Relaxed point defects in Bi4Te3Se3 (R3m)

Each is one defect in a periodic cell, named by the atoms that it adds and removes. Nearby atoms may have rearranged, and its site needn't be the most stable one. Unless it was free, the lattice is the bulk crystal's, which may come from another functional.

Pb in place of one Bi atom (Bi27PbSe21Te21, charge +1), relaxed in r2SCAN+rVV10:
70
Lattice="-8.5244 -7.3824 0 2.1311 -11.0736 0 0 -2.4608 20.3454" pbc="T T T"
Bi -4.244 -14.764 0.086
Bi -6.376 -11.08 0.09
Bi -2.108 -11.068 0.086
Bi -8.494 -7.384 0.095
Bi -4.243 -7.391 0.088
Bi 0.011 -7.388 0.077
Bi -2.109 -3.687 0.093
Te -6.401 -13.537 1.844
Te -2.128 -13.517 1.857
Te -4.253 -9.845 1.863
Te 0.009 -9.825 1.862
Te -6.374 -6.127 1.858
Te -2.128 -6.138 1.853
Te 0.009 -2.45 1.864
Se -6.389 -15.98 4.708
Se -4.306 -12.369 4.678
Se 0.019 -12.346 4.684
Se -6.384 -8.565 4.674
Se -2.134 -8.621 4.683
Se -4.278 -4.907 4.714
Se -0.047 -4.934 4.679
Bi -6.438 -11.065 6.144
Bi -2.131 -11.078 6.14
Bi -6.393 -18.502 6.195
Bi -4.362 -14.752 6.164
Bi -0.077 -7.373 6.166
Bi -4.304 -7.286 6.173
Bi -2.098 -3.682 6.235
Se -6.428 -13.392 8.003
Se -0.111 -9.923 7.962
Se -4.217 -17.298 8.074
Se -4.313 -9.974 8.145
Se -2.16 -6.146 8.101
Se 0 -2.437 8.066
Se -2.049 -13.482 8.19
Pb -6.58 -15.873 9.607
Bi -0.14 -12.337 9.848
Bi -4.384 -12.136 9.872
Bi -2.054 -8.612 9.982
Bi -6.382 -8.516 10.026
Bi -4.308 -5.032 10.018
Bi -0.067 -4.896 10.044
Te -2.176 -11.084 11.729
Te -6.445 -11.042 11.797
Te -4.157 -7.458 11.762
Te -0.043 -7.352 11.764
Te -2.208 -3.629 11.769
Te -4.522 -15.457 11.936
Te -5.95 -17.922 11.966
Te -6.366 -13.562 14.914
Te -2.125 -13.582 14.91
Te -4.234 -9.863 14.923
Te 0.034 -9.862 14.905
Te -2.111 -6.156 14.928
Te 0.045 -2.446 14.896
Te -4.156 -17.282 15.076
Bi -6.382 -16 16.73
Bi -4.245 -12.317 16.703
Bi 0.013 -12.306 16.691
Bi -2.116 -8.612 16.697
Bi 0.02 -4.92 16.694
Bi -2.072 -15.979 16.783
Bi -6.372 -8.661 16.767
Se -2.116 -11.085 18.54
Se 0.014 -7.371 18.545
Se -6.386 -18.465 18.554
Se -4.247 -14.76 18.567
Se 0.057 -14.743 18.581
Se -6.374 -11.117 18.586
Se -4.229 -7.4 18.576

Pb in place of one Bi atom (Bi63PbSe48Te48, charge -1), relaxed in r2SCAN+rVV10:
160
Lattice="-17.0489 0 0 -8.5244 -14.7647 0 -8.5244 4.9216 20.3454" pbc="T T T"
Bi -23.443 -11.073 0.073
Bi -19.179 -11.075 0.069
Bi -14.917 -11.075 0.069
Bi -10.653 -11.073 0.072
Bi -21.309 -7.385 0.068
Bi -17.048 -7.384 0.069
Bi -12.785 -7.384 0.068
Bi -8.522 -7.385 0.054
Bi -19.181 -3.693 0.072
Bi -14.914 -3.692 0.074
Bi -10.654 -3.694 0.055
Bi -6.391 -3.694 0.055
Bi -17.049 -0.001 0.074
Bi -12.785 -0.003 0.073
Bi -8.523 -0.002 0.068
Bi -4.262 -0.005 0.072
Te -23.446 -13.533 1.85
Te -19.18 -13.534 1.844
Te -14.921 -13.535 1.844
Te -10.659 -13.533 1.849
Te -21.312 -9.841 1.844
Te -17.051 -9.842 1.844
Te -12.789 -9.84 1.844
Te -8.527 -9.824 1.836
Te -19.184 -6.153 1.844
Te -14.919 -6.153 1.844
Te -10.651 -6.151 1.832
Te -6.398 -6.151 1.833
Te -17.052 -2.459 1.85
Te -12.77 -2.469 1.834
Te -8.526 -2.466 1.832
Te -4.278 -2.47 1.836
Se -21.321 -12.312 4.748
Se -12.779 -12.312 4.749
Se -25.576 -12.166 4.693
Se -17.05 -4.913 4.747
Se -8.525 -4.924 4.748
Se -19.303 -1.302 4.691
Se -14.797 -1.304 4.691
Se -17.05 -12.306 4.762
Se -23.439 -8.601 4.755
Se -19.181 -8.616 4.761
Se -14.919 -8.614 4.761
Se -10.663 -8.599 4.753
Se -21.324 -4.938 4.752
Se -12.777 -4.936 4.754
Se -10.64 -1.236 4.754
Se -6.41 -1.236 4.756
Bi -23.472 -11.077 6.225
Bi -10.629 -11.073 6.224
Bi -8.526 -7.381 6.25
Bi -19.197 -3.67 6.224
Bi -14.903 -3.668 6.223
Bi -10.652 -3.694 6.25
Bi -6.397 -3.696 6.249
Pb -17.049 -0.003 6.17
Bi -12.8 -0.027 6.225
Bi -4.248 -0.027 6.225
Bi -19.192 -11.083 6.259
Bi -14.907 -11.081 6.258
Bi -21.31 -7.388 6.263
Bi -17.051 -7.37 6.258
Bi -12.791 -7.385 6.263
Bi -8.525 0.002 6.264
Se -25.572 -9.842 8.11
Se -21.299 -9.844 8.124
Se -17.048 -9.847 8.113
Se -12.798 -9.843 8.124
Se -23.445 -6.156 8.115
Se -19.177 -6.169 8.124
Se -14.921 -6.169 8.125
Se -10.652 -6.154 8.115
Se -21.315 -2.467 8.111
Se -17.049 -2.504 8.132
Se -12.781 -2.468 8.111
Se -8.523 -2.468 8.114
Se -19.212 1.245 8.131
Se -14.887 1.243 8.13
Se -10.646 1.234 8.124
Se -6.402 1.236 8.123
Bi -25.575 -12.32 9.961
Bi -21.317 -12.314 9.974
Bi -17.049 -12.301 10.004
Bi -12.783 -12.31 9.973
Bi -23.435 -8.626 9.99
Bi -19.174 -8.624 10.004
Bi -14.926 -8.623 10.001
Bi -10.664 -8.624 9.989
Bi -21.304 -4.932 9.99
Bi -17.051 -4.922 9.974
Bi -12.798 -4.933 9.989
Bi -8.525 -4.927 9.99
Bi -19.172 -1.23 9.959
Bi -14.928 -1.232 9.96
Bi -10.657 -1.227 9.989
Bi -6.393 -1.225 9.99
Te -27.698 -11.083 11.764
Te -23.453 -11.087 11.764
Te -19.183 -11.078 11.788
Te -14.92 -11.076 11.788
Te -25.574 -7.391 11.766
Te -21.315 -7.385 11.777
Te -17.049 -7.388 11.788
Te -12.785 -7.385 11.777
Te -23.439 -3.691 11.766
Te -19.181 -3.684 11.762
Te -14.919 -3.684 11.762
Te -10.661 -3.695 11.765
Te -21.301 -0.007 11.761
Te -17.05 -0.003 11.759
Te -12.797 -0.01 11.764
Te -8.526 -0.007 11.778
Te -29.835 -9.844 14.89
Te -25.573 -9.842 14.886
Te -21.307 -9.846 14.89
Te -17.047 -9.847 14.89
Te -27.701 -6.155 14.887
Te -23.443 -6.154 14.887
Te -19.179 -6.158 14.89
Te -14.916 -6.157 14.89
Te -25.572 -2.466 14.887
Te -21.314 -2.466 14.888
Te -17.047 -2.466 14.886
Te -12.78 -2.468 14.887
Te -23.444 1.227 14.889
Te -19.181 1.229 14.885
Te -14.914 1.227 14.887
Te -10.653 1.227 14.889
Bi -27.705 -8.612 16.673
Bi -23.442 -8.613 16.672
Bi -19.178 -8.616 16.675
Bi -14.92 -8.615 16.675
Bi -25.574 -4.923 16.673
Bi -21.312 -4.924 16.673
Bi -17.049 -4.924 16.673
Bi -12.785 -4.925 16.672
Bi -23.445 -1.231 16.673
Bi -19.18 -1.231 16.671
Bi -14.917 -1.233 16.671
Bi -10.654 -1.232 16.673
Bi -21.313 2.46 16.672
Bi -17.049 2.46 16.671
Bi -12.786 2.46 16.673
Bi -8.525 2.461 16.675
Se -29.835 -7.384 18.531
Se -25.573 -7.381 18.527
Se -21.311 -7.383 18.531
Se -17.049 -7.383 18.531
Se -27.702 -3.694 18.527
Se -23.444 -3.693 18.528
Se -19.184 -3.694 18.523
Se -14.913 -3.695 18.523
Se -25.573 -0.002 18.531
Se -21.315 -0.003 18.524
Se -17.048 -0.001 18.506
Se -12.782 -0.004 18.524
Se -23.442 3.689 18.532
Se -19.18 3.695 18.524
Se -14.918 3.694 18.524
Se -10.656 3.689 18.532

Sb in place of one Se atom (Bi28SbSe20Te21, charge +1), relaxed in r2SCAN+rVV10:
70
Lattice="-8.5244 -7.3824 0 2.1311 -11.0736 0 0 -2.4608 20.3454" pbc="T T T"
Bi -2.142 -11.195 0.081
Bi -6.372 -11.009 0.072
Bi -4.167 -7.455 0.114
Bi 0.012 -7.515 0.147
Bi -2.098 -3.77 0.111
Bi -0.002 -0.066 0.147
Bi -4.22 -14.897 0.163
Te -2.111 -13.59 1.885
Te -4.246 -9.896 1.878
Te -0.056 -9.944 1.885
Te -6.332 -6.265 1.888
Te -2.114 -6.198 1.896
Te 0.014 -2.526 1.899
Te -6.389 -13.826 2.128
Sb -6.394 -15.789 4.265
Se -0.021 -12.297 4.68
Se -4.23 -12.193 4.666
Se -6.396 -8.584 4.667
Se -2.174 -8.536 4.679
Se -4.266 -4.859 4.677
Se -0.06 -4.813 4.682
Bi -6.411 -18.568 6.135
Bi -4.275 -14.623 6.109
Bi -0.031 -7.261 6.081
Bi -6.39 -11.043 6.183
Bi -2.129 -10.957 6.227
Bi -4.295 -7.29 6.222
Bi -2.214 -3.647 6.215
Se -4.314 -17.148 8.011
Se -6.422 -13.427 8.026
Se -4.286 -9.771 8.02
Se -0.003 -9.754 8.019
Se -0.006 -2.298 7.976
Se -2.106 -13.4 8.095
Se -2.224 -6.044 8.07
Bi -6.405 -15.908 9.886
Bi -2.167 -15.897 9.907
Bi -4.292 -12.223 9.922
Bi -0.058 -12.187 9.917
Bi -6.412 -8.472 9.938
Bi -2.149 -8.526 9.89
Bi -0.032 -4.844 9.954
Te -6.418 -18.321 11.71
Te -4.322 -14.658 11.71
Te -6.436 -10.962 11.701
Te -2.175 -10.95 11.711
Te -4.281 -7.273 11.701
Te -0.038 -7.275 11.685
Te -2.186 -3.573 11.701
Te -6.348 -13.652 14.949
Te -2.088 -13.642 14.933
Te -4.228 -9.943 14.936
Te 0.041 -9.925 14.941
Te -2.12 -6.241 14.923
Te 0.037 -2.555 14.929
Te -4.226 -17.328 14.956
Bi -4.213 -12.419 16.708
Bi 0.039 -12.392 16.727
Bi -6.371 -8.667 16.687
Bi -2.102 -8.698 16.718
Bi -0.005 -5.039 16.706
Bi -6.387 -16.082 16.768
Bi -2.101 -16.073 16.756
Se -6.369 -18.56 18.616
Se -4.25 -14.854 18.591
Se 0.03 -14.834 18.582
Se -2.078 -11.13 18.588
Se -4.259 -7.454 18.609
Se 0.024 -7.459 18.589
Se -6.374 -11.283 18.681

Sb in place of one Se atom (Bi28SbSe20Te21, atomic moments summing to 0.5 μB), relaxed in r2SCAN+rVV10:
70
Lattice="-8.5244 -7.3824 0 2.1311 -11.0736 0 0 -2.4608 20.3454" pbc="T T T"
Bi -4.255 -14.76 0.117
Bi -6.397 -11.078 0.073
Bi -2.122 -11.067 0.065
Bi -4.269 -7.386 0.055
Bi -0.003 -7.365 0.126
Bi -2.122 -3.692 0.089
Bi 0 -0.026 0.092
Te -4.277 -9.829 1.834
Te -6.41 -6.149 1.849
Te -6.385 -13.515 1.866
Te -2.094 -13.482 1.871
Te -0.014 -9.832 1.862
Te -2.205 -6.121 1.868
Te -0.007 -2.529 1.883
Se -6.39 -16.007 4.737
Se -4.253 -12.311 4.74
Se 0.005 -12.317 4.74
Se -6.391 -8.626 4.736
Se -2.126 -8.623 4.74
Se -4.258 -4.93 4.739
Se 0.004 -4.945 4.744
Bi -6.394 -18.454 6.241
Bi -4.265 -14.764 6.237
Bi -6.398 -11.074 6.238
Bi -2.133 -11.071 6.245
Bi -4.267 -7.387 6.24
Bi -0.005 -7.385 6.245
Bi -2.133 -3.691 6.241
Se -4.267 -17.223 8.099
Se -6.398 -13.535 8.105
Se -2.137 -13.535 8.104
Se -4.267 -9.843 8.103
Se -0.004 -9.85 8.109
Se -2.138 -6.157 8.107
Se -0.006 -2.46 8.102
Bi -6.4 -15.987 9.984
Bi -4.27 -12.296 9.988
Bi -0.007 -12.295 9.987
Bi -6.398 -8.605 9.98
Bi -2.134 -8.603 9.985
Bi -4.27 -4.915 9.982
Bi -0.003 -4.914 9.983
Te -6.412 -18.435 11.768
Te -4.283 -14.746 11.769
Te -2.147 -11.055 11.772
Te -6.413 -11.043 11.765
Te -4.278 -7.363 11.765
Te -0.017 -7.359 11.77
Te -2.151 -3.676 11.765
Te -2.169 -13.594 14.85
Te -6.381 -13.455 14.84
Te -4.235 -17.249 14.873
Te -4.174 -9.869 14.859
Te 0.027 -9.854 14.873
Te -2.107 -6.173 14.893
Te 0.003 -2.485 14.871
Bi -0.004 -12.317 16.631
Bi -6.379 -8.639 16.634
Bi -6.384 -15.976 16.657
Bi -2.127 -16.005 16.681
Bi -4.262 -12.305 16.656
Bi -2.112 -8.614 16.692
Bi 0.01 -4.926 16.681
Sb -6.392 -18.46 18.535
Se -4.252 -14.765 18.528
Se -0.001 -14.764 18.528
Se -6.383 -11.079 18.526
Se -2.118 -11.068 18.537
Se -4.265 -7.39 18.522
Se 0.002 -7.382 18.54

Sb in place of one Se atom (Bi28SbSe20Te21, charge -1), relaxed in r2SCAN+rVV10:
70
Lattice="-8.5244 -7.3824 0 2.1311 -11.0736 0 0 -2.4608 20.3454" pbc="T T T"
Bi -6.389 -11.058 0.044
Bi -4.242 -7.389 0.048
Bi -6.391 -18.461 0.067
Bi -4.252 -14.764 0.07
Bi -2.139 -11.082 0.05
Bi 0.005 -7.382 0.072
Bi -2.127 -3.689 0.063
Te -6.399 -13.483 1.834
Te -2.14 -13.52 1.845
Te -4.271 -9.829 1.83
Te -0.037 -9.846 1.84
Te -6.372 -6.158 1.834
Te -2.139 -6.133 1.841
Te -0.006 -2.447 1.838
Sb -6.385 -16.012 4.389
Se -4.24 -12.297 4.756
Se -0.002 -12.345 4.754
Se -6.361 -8.649 4.759
Se -2.139 -8.628 4.755
Se -4.226 -4.941 4.756
Se -0.001 -4.915 4.759
Bi -6.392 -18.422 6.181
Bi -4.287 -14.792 6.176
Bi 0.034 -7.407 6.179
Bi -6.391 -11.083 6.285
Bi -2.116 -11.084 6.279
Bi -4.259 -7.386 6.281
Bi -2.13 -3.701 6.298
Se -4.275 -17.225 8.118
Se -6.388 -13.547 8.135
Se -4.255 -9.848 8.116
Se 0.01 -9.842 8.13
Se -2.073 -13.483 8.171
Se -2.192 -6.135 8.171
Se 0.012 -2.544 8.177
Bi -6.389 -15.993 10.005
Bi -4.256 -12.317 9.993
Bi -0.001 -12.309 9.977
Bi -6.405 -8.6 9.991
Bi -2.107 -8.604 9.999
Bi -4.251 -4.922 9.965
Bi 0.004 -4.913 9.967
Te -6.384 -18.44 11.793
Te -4.278 -14.741 11.782
Te -6.407 -11.058 11.767
Te -2.138 -11.061 11.777
Te -4.272 -7.356 11.766
Te -0.012 -7.384 11.79
Te -2.145 -3.678 11.77
Te -4.246 -17.244 14.888
Te -2.115 -13.55 14.887
Te -6.385 -13.548 14.885
Te -4.252 -9.861 14.884
Te 0.013 -9.865 14.884
Te -2.121 -6.173 14.882
Te 0.015 -2.483 14.888
Bi -6.393 -16 16.67
Bi -2.133 -16.001 16.674
Bi -4.261 -12.311 16.669
Bi 0.002 -12.305 16.68
Bi -6.397 -8.62 16.68
Bi -2.133 -8.619 16.67
Bi -0.006 -4.926 16.675
Se -6.389 -18.457 18.532
Se -4.267 -14.775 18.52
Se 0.006 -14.768 18.527
Se -6.394 -11.06 18.518
Se -2.116 -11.081 18.521
Se -4.261 -7.377 18.525
Se -0.005 -7.393 18.531

As in place of one Se atom (AsBi28Se20Te21, charge +1), relaxed in r2SCAN+rVV10:
70
Lattice="-8.5244 -7.3824 0 2.1311 -11.0736 0 0 -2.4608 20.3454" pbc="T T T"
Bi -4.165 -7.448 0.014
Bi -2.186 -11.107 0.142
Bi -6.447 -11.012 0.116
Bi -2.18 -3.68 0.124
Bi -4.351 -14.702 0.227
Bi 2.028 -11.029 0.222
Bi 0.002 -7.34 0.155
Te -2.171 -13.506 1.923
Te -6.458 -13.431 1.934
Te -4.312 -9.805 1.88
Te -0.115 -9.806 1.923
Te -2.178 -6.127 1.878
Te -0.072 -2.439 1.906
Te -4.529 -17.069 2.267
As -6.081 -16.175 4.232
Se -4.2 -12.329 4.678
Se 0.046 -12.326 4.663
Se -6.321 -8.723 4.669
Se -2.137 -8.63 4.705
Se -4.138 -4.943 4.696
Se 0.004 -4.92 4.706
Bi -6.267 -18.44 6.015
Bi -4.204 -14.865 6.01
Bi -6.35 -11.157 6.231
Bi -2.091 -11.098 6.211
Bi -4.274 -7.427 6.188
Bi -0.134 -7.301 6.238
Bi -2.077 -3.61 6.218
Se -4.212 -17.254 8.036
Se -6.373 -13.597 8.006
Se -4.22 -9.872 8.037
Se 0.072 -9.845 8.006
Se -2.029 -6.23 7.982
Se -2.051 -13.532 8.065
Se 0.07 -2.53 8.076
Bi -6.368 -16.037 9.906
Bi -4.228 -12.328 9.899
Bi 0.048 -12.329 9.877
Bi -2.05 -8.671 9.943
Bi -6.36 -8.61 9.914
Bi 0.088 -4.924 9.922
Bi -4.261 -4.913 9.98
Te -6.356 -18.451 11.717
Te -4.251 -14.764 11.716
Te -6.343 -11.076 11.712
Te -2.103 -11.123 11.7
Te -4.21 -7.394 11.7
Te 0.041 -7.412 11.721
Te -2.089 -3.69 11.698
Te -0.042 -9.828 14.945
Te -0.014 -2.458 14.948
Te -4.273 -17.222 14.959
Te -6.441 -13.536 14.95
Te -2.164 -13.534 14.963
Te -4.305 -9.844 14.954
Te -2.165 -6.117 14.952
Bi -4.345 -12.294 16.715
Bi 0.007 -12.299 16.687
Bi -2.19 -8.55 16.725
Bi -6.445 -15.997 16.755
Bi -2.182 -15.978 16.771
Bi -6.429 -8.578 16.773
Bi -0.038 -4.907 16.763
Se -6.446 -18.429 18.613
Se -4.312 -14.792 18.641
Se -0.013 -14.7 18.636
Se -6.44 -11.037 18.618
Se -4.323 -7.362 18.612
Se -0.045 -7.369 18.59
Se -2.243 -11.006 18.669

As in place of one Se atom (AsBi28Se20Te21, atomic moments summing to 0.6 μB), relaxed in r2SCAN+rVV10:
70
Lattice="-8.5244 -7.3824 0 2.1311 -11.0736 0 0 -2.4608 20.3454" pbc="T T T"
Bi -4.245 -14.781 0.135
Bi -6.371 -11.081 0.14
Bi -2.112 -11.092 0.121
Bi -8.507 -7.397 0.123
Bi -4.235 -7.398 0.115
Bi 0.02 -7.4 0.121
Bi -2.108 -3.705 0.104
Te -6.391 -13.565 1.916
Te -2.122 -13.53 1.884
Te -4.252 -9.845 1.892
Te 0.015 -9.839 1.901
Te -6.389 -6.156 1.892
Te -2.13 -6.148 1.878
Te 0.003 -2.469 1.889
As -6.4 -15.977 4.517
Se -4.278 -12.287 4.681
Se -0.009 -12.305 4.683
Se -6.397 -8.602 4.683
Se -2.139 -8.611 4.686
Se -4.271 -4.914 4.686
Se -0.014 -4.912 4.681
Bi -6.407 -18.367 6.067
Bi -4.346 -14.775 6.08
Bi 0.054 -7.408 6.079
Bi -6.426 -11.062 6.208
Bi -2.143 -11.056 6.208
Bi -4.277 -7.351 6.216
Bi -2.153 -3.679 6.221
Se -4.28 -17.221 8.042
Se -4.283 -9.834 8.033
Se -0.031 -9.83 8.048
Se -6.42 -13.507 8.051
Se -2.115 -13.499 8.071
Se -2.192 -6.119 8.073
Se -0.023 -2.487 8.064
Bi -6.421 -15.97 9.937
Bi -4.289 -12.295 9.933
Bi -0.039 -12.29 9.904
Bi -6.429 -8.578 9.926
Bi -2.142 -8.585 9.92
Bi -4.276 -4.904 9.905
Bi -0.026 -4.88 9.906
Te -6.423 -18.418 11.719
Te -4.306 -14.733 11.716
Te -6.43 -11.043 11.713
Te -2.163 -11.037 11.709
Te -4.304 -7.353 11.708
Te -0.04 -7.356 11.714
Te -2.172 -3.653 11.717
Te -4.231 -17.264 14.929
Te -6.359 -13.573 14.935
Te -2.1 -13.569 14.923
Te -4.227 -9.879 14.927
Te 0.039 -9.863 14.923
Te -2.105 -6.184 14.917
Te 0.032 -2.492 14.918
Bi -6.37 -16.018 16.73
Bi -2.109 -16.017 16.719
Bi -4.239 -12.328 16.725
Bi 0.026 -12.323 16.708
Bi -6.373 -8.639 16.721
Bi -2.109 -8.632 16.721
Bi 0.015 -4.946 16.715
Se -6.372 -18.478 18.589
Se -4.234 -14.78 18.59
Se 0.017 -14.771 18.576
Se -6.378 -11.118 18.593
Se -2.114 -11.08 18.582
Se -4.245 -7.403 18.584
Se 0.023 -7.393 18.585

As in place of one Se atom (AsBi64Se47Te48, charge -1), relaxed in r2SCAN+rVV10:
160
Lattice="-17.0489 0 0 -8.5244 -14.7647 0 -8.5244 4.9216 20.3454" pbc="T T T"
Bi -23.442 -11.073 0.075
Bi -19.18 -11.073 0.073
Bi -14.917 -11.072 0.073
Bi -10.657 -11.073 0.074
Bi -21.311 -7.382 0.075
Bi -17.048 -7.381 0.072
Bi -12.788 -7.381 0.075
Bi -8.525 -7.38 0.079
Bi -19.179 -3.69 0.074
Bi -14.919 -3.69 0.074
Bi -10.656 -3.69 0.079
Bi -6.394 -3.69 0.078
Bi -17.049 0.001 0.071
Bi -12.788 0.002 0.074
Bi -8.525 0.002 0.075
Bi -4.262 0.003 0.073
Te -23.448 -13.532 1.846
Te -19.183 -13.53 1.844
Te -14.921 -13.53 1.844
Te -10.658 -13.532 1.846
Te -21.312 -9.841 1.846
Te -17.053 -9.839 1.843
Te -12.79 -9.84 1.845
Te -8.528 -9.842 1.847
Te -19.181 -6.15 1.844
Te -14.921 -6.15 1.845
Te -17.053 -2.455 1.846
Te -12.791 -2.456 1.848
Te -4.264 -2.456 1.846
Te -10.663 -6.152 1.853
Te -6.391 -6.151 1.852
Te -8.526 -2.452 1.851
As -8.525 -4.922 4.554
Se -25.573 -12.298 4.749
Se -17.048 -12.302 4.747
Se -23.432 -8.606 4.73
Se -19.177 -8.614 4.746
Se -14.919 -8.615 4.748
Se -10.665 -8.607 4.732
Se -21.311 -4.932 4.731
Se -12.785 -4.933 4.732
Se -19.184 -1.233 4.75
Se -14.912 -1.233 4.749
Se -10.645 -1.227 4.73
Se -6.402 -1.226 4.731
Se -21.309 -12.304 4.759
Se -12.786 -12.304 4.761
Se -17.047 -4.922 4.762
Bi -8.524 -7.26 6.134
Bi -10.55 -3.753 6.133
Bi -6.495 -3.751 6.133
Bi -19.18 -11.074 6.246
Bi -14.915 -11.074 6.247
Bi -21.317 -7.378 6.233
Bi -17.047 -7.38 6.248
Bi -12.778 -7.378 6.234
Bi -17.047 0.002 6.25
Bi -8.524 -0.009 6.233
Bi -23.451 -11.054 6.251
Bi -10.643 -11.055 6.252
Bi -19.198 -3.69 6.252
Bi -14.895 -3.689 6.253
Bi -12.774 -0.018 6.251
Bi -4.271 -0.018 6.252
Se -25.571 -9.902 8.136
Se -21.308 -9.843 8.104
Se -17.046 -9.845 8.113
Se -12.785 -9.844 8.105
Se -23.439 -6.154 8.101
Se -19.179 -6.154 8.105
Se -14.915 -6.153 8.106
Se -10.655 -6.155 8.103
Se -17.047 -2.457 8.107
Se -8.522 -2.461 8.102
Se -21.262 -2.436 8.133
Se -12.833 -2.433 8.136
Se -19.174 1.227 8.109
Se -14.918 1.227 8.107
Se -10.651 1.229 8.105
Se -6.392 1.228 8.105
Bi -25.572 -12.305 9.983
Bi -21.319 -12.312 9.988
Bi -17.047 -12.312 9.985
Bi -12.78 -12.312 9.991
Bi -23.456 -8.621 9.957
Bi -19.184 -8.614 9.984
Bi -14.913 -8.614 9.985
Bi -10.641 -8.621 9.957
Bi -21.313 -4.909 9.958
Bi -17.048 -4.914 9.988
Bi -12.784 -4.908 9.958
Bi -8.524 -4.924 9.962
Bi -19.182 -1.233 9.982
Bi -14.916 -1.232 9.982
Bi -10.667 -1.243 9.958
Bi -6.382 -1.244 9.958
Te -21.321 -7.377 11.744
Te -12.773 -7.376 11.744
Te -8.523 -0.015 11.746
Te -27.708 -11.068 11.765
Te -23.435 -11.066 11.767
Te -19.18 -11.077 11.762
Te -14.915 -11.075 11.765
Te -25.573 -7.382 11.753
Te -17.048 -7.379 11.762
Te -23.444 -3.693 11.754
Te -19.184 -3.7 11.766
Te -14.912 -3.698 11.765
Te -10.653 -3.693 11.754
Te -21.322 -0.003 11.766
Te -17.05 -0.002 11.789
Te -12.775 -0.001 11.766
Te -29.833 -9.845 14.896
Te -25.57 -9.845 14.896
Te -21.308 -9.845 14.896
Te -17.045 -9.845 14.896
Te -27.702 -6.152 14.899
Te -23.44 -6.152 14.898
Te -19.178 -6.152 14.897
Te -14.915 -6.154 14.896
Te -25.571 -2.461 14.9
Te -21.308 -2.462 14.897
Te -17.047 -2.464 14.896
Te -12.787 -2.461 14.897
Te -23.44 1.229 14.896
Te -19.179 1.228 14.896
Te -14.914 1.23 14.896
Te -10.652 1.229 14.896
Bi -27.704 -8.613 16.683
Bi -23.442 -8.614 16.682
Bi -19.18 -8.613 16.681
Bi -14.918 -8.613 16.682
Bi -25.574 -4.921 16.687
Bi -21.31 -4.92 16.684
Bi -17.049 -4.92 16.681
Bi -12.788 -4.92 16.684
Bi -23.441 -1.229 16.684
Bi -19.178 -1.23 16.682
Bi -14.921 -1.229 16.682
Bi -10.658 -1.229 16.684
Bi -21.309 2.46 16.68
Bi -17.049 2.459 16.68
Bi -12.787 2.46 16.681
Bi -8.524 2.461 16.681
Se -29.837 -7.382 18.536
Se -25.572 -7.381 18.532
Se -21.309 -7.382 18.535
Se -17.048 -7.382 18.536
Se -27.704 -3.689 18.532
Se -23.441 -3.689 18.533
Se -19.178 -3.69 18.538
Se -14.919 -3.689 18.538
Se -25.573 0.003 18.535
Se -21.31 0.002 18.538
Se -17.049 0.002 18.539
Se -12.788 0.002 18.537
Se -23.441 3.692 18.535
Se -19.18 3.691 18.538
Se -14.917 3.691 18.537
Se -10.655 3.692 18.535

One Te vacancy (Bi28Se21Te20), relaxed in r2SCAN+rVV10:
69
Lattice="8.5274 7.3849 0 -10.6592 3.6925 0 -14.9229 1.2308 20.3108" pbc="T T T"
Bi -10.665 3.7 0.054
Bi -6.401 3.698 0.055
Bi -2.135 3.696 0.05
Bi 2.128 3.697 0.053
Bi -4.266 7.389 0.052
Bi -0.003 7.389 0.053
Bi 4.26 7.392 0.053
Te -2.138 1.238 1.823
Te -8.53 4.935 1.824
Te -4.269 4.927 1.819
Te -0.002 4.928 1.822
Te -6.4 8.62 1.819
Te -2.139 8.621 1.827
Te 2.128 8.622 1.824
Se -8.533 2.471 4.747
Se -4.304 9.852 4.75
Se -4.282 2.451 4.766
Se -2.147 6.127 4.751
Se -10.665 6.168 4.756
Se -6.387 6.162 4.751
Se 2.144 6.168 4.768
Bi -10.62 3.716 6.207
Bi -6.409 3.707 6.226
Bi -2.121 3.702 6.243
Bi -6.368 11.039 6.208
Bi -0.041 7.331 6.276
Bi -8.5 7.411 6.296
Bi -4.294 7.359 6.28
Se -12.805 4.932 8.114
Se -8.537 4.929 8.092
Se -4.268 4.932 8.109
Se -10.647 8.604 8.112
Se -6.383 8.623 8.118
Se -2.13 8.609 8.098
Se -6.533 1.283 8.217
Bi -8.491 2.434 9.88
Bi -10.748 5.83 10.043
Bi -2.12 6.145 10
Bi -14.931 6.17 10.048
Bi -6.36 6.204 10.025
Bi -8.52 9.757 10.036
Bi -12.55 2.697 10.056
Te -4.208 7.481 11.742
Te -10.649 11.091 11.746
Te -14.86 3.682 11.751
Te -6.425 3.701 11.759
Te -12.758 7.335 11.759
Te -8.583 7.285 11.76
Te -10.66 1.255 14.836
Te -17.056 4.922 14.843
Te -12.776 4.918 14.839
Te -8.55 4.915 14.842
Te -14.926 8.621 14.83
Te -10.66 8.621 14.846
Te -6.402 8.619 14.841
Bi -12.795 2.462 16.621
Bi -19.19 6.155 16.625
Bi -14.923 6.162 16.608
Bi -10.664 6.156 16.626
Bi -6.4 6.156 16.611
Bi -12.797 9.851 16.611
Bi -8.528 9.851 16.628
Se -19.194 3.694 18.479
Se -14.928 3.7 18.479
Se -10.662 3.695 18.478
Se -17.05 7.388 18.476
Se -12.799 7.403 18.473
Se -8.524 7.388 18.481
Se -14.936 11.077 18.475
